Monoclinic BaSbP2 from first principles

This crystal was derived from BaSbAs2 (C2/m; itself a constructed crystal) by replacing As by P.

How was it computed?
Structure relaxed by r2SCAN in the program VASP. Also run on that structure: the hybrid HSE06 (VASP) and RPA@r2SCAN (VASP). Relaxed separately: PBEsol (VASP).

Computing times, on virtual CPUs of a shared Intel Xeon server
Method | k-points | One run
r2SCAN (VASP) | 6×6×7 | 2.2 min on 6 CPUs
PBEsol (VASP) | 6×6×7 | 3 min on 2 CPUs
LAK (VASP) | 6×6×7 | 9 min on 2 CPUs
HSE06 (VASP) | 6×6×6 | 24 min on 16 CPUs
HSEsol (VASP) | 6×6×6 | 21 min on 16 CPUs
RPA@r2SCAN (VASP) | n/a | 4.3 h on 16 CPUs
One run is the wall time to compute the 8-atom cell from scratch, at fixed geometry with those k-points, plus any analysis of its bands, orbitals and charges, which differs between methods. HSE06 (VASP) takes its exact exchange from every second k-point along each axis. HSEsol (VASP) takes its exact exchange from every second k-point along each axis. The RPA's time for a cell covers about twenty starts of its program, on the primitive cell and several k-meshes, which count as one run.

The formation energy's elemental references include orthorhombic P. The RPA's numerical error is about 5 meV per atom in a crystal with a clear gap and 15 in one without, or at times three times that, so it doesn't resolve smaller differences. HSE06 tends to make a metal's bands too wide and its moments too large, so a GGA is often nearer to measurement. The density of states is a broadened average over interpolated bands, and can be 20% or more from the value at the Fermi level itself.

What does the calculation predict?
Property | r2SCAN | HSE06 | PBEsol | RPA@r2SCAN
Formation energy (eV/atom) | −0.715 | n/a | −0.610 | −0.698
Volume per atom (Å³) | 28.04 | n/a | 26.48 | n/a
Density of states within 0.4 eV of E_F (states/eV per atom) | 0.07 | 0.03 | 0.15 | n/a

It has no band gap in r2SCAN, and the states at the Fermi level are mainly P p. It has none in HSE06 or HSEsol either.

What is known of its stability?
At 0 K, the machine-learned potential MACE-MPA-0 finds no imaginary vibration in a supercell of 64 atoms.

Where are the atoms?
{"space_group": "C2/m (No. 12)", "abc_angstrom": [10.104, 7.818, 6.179], "angles": [90, 113.18, 90], "sites": [["P", "8j", 0.3419, 0.2677, 0.1713], ["Sb", "4i", 0.4939, 0, 0.226], ["Ba", "4i", 0.1497, 0, 0.3278]]}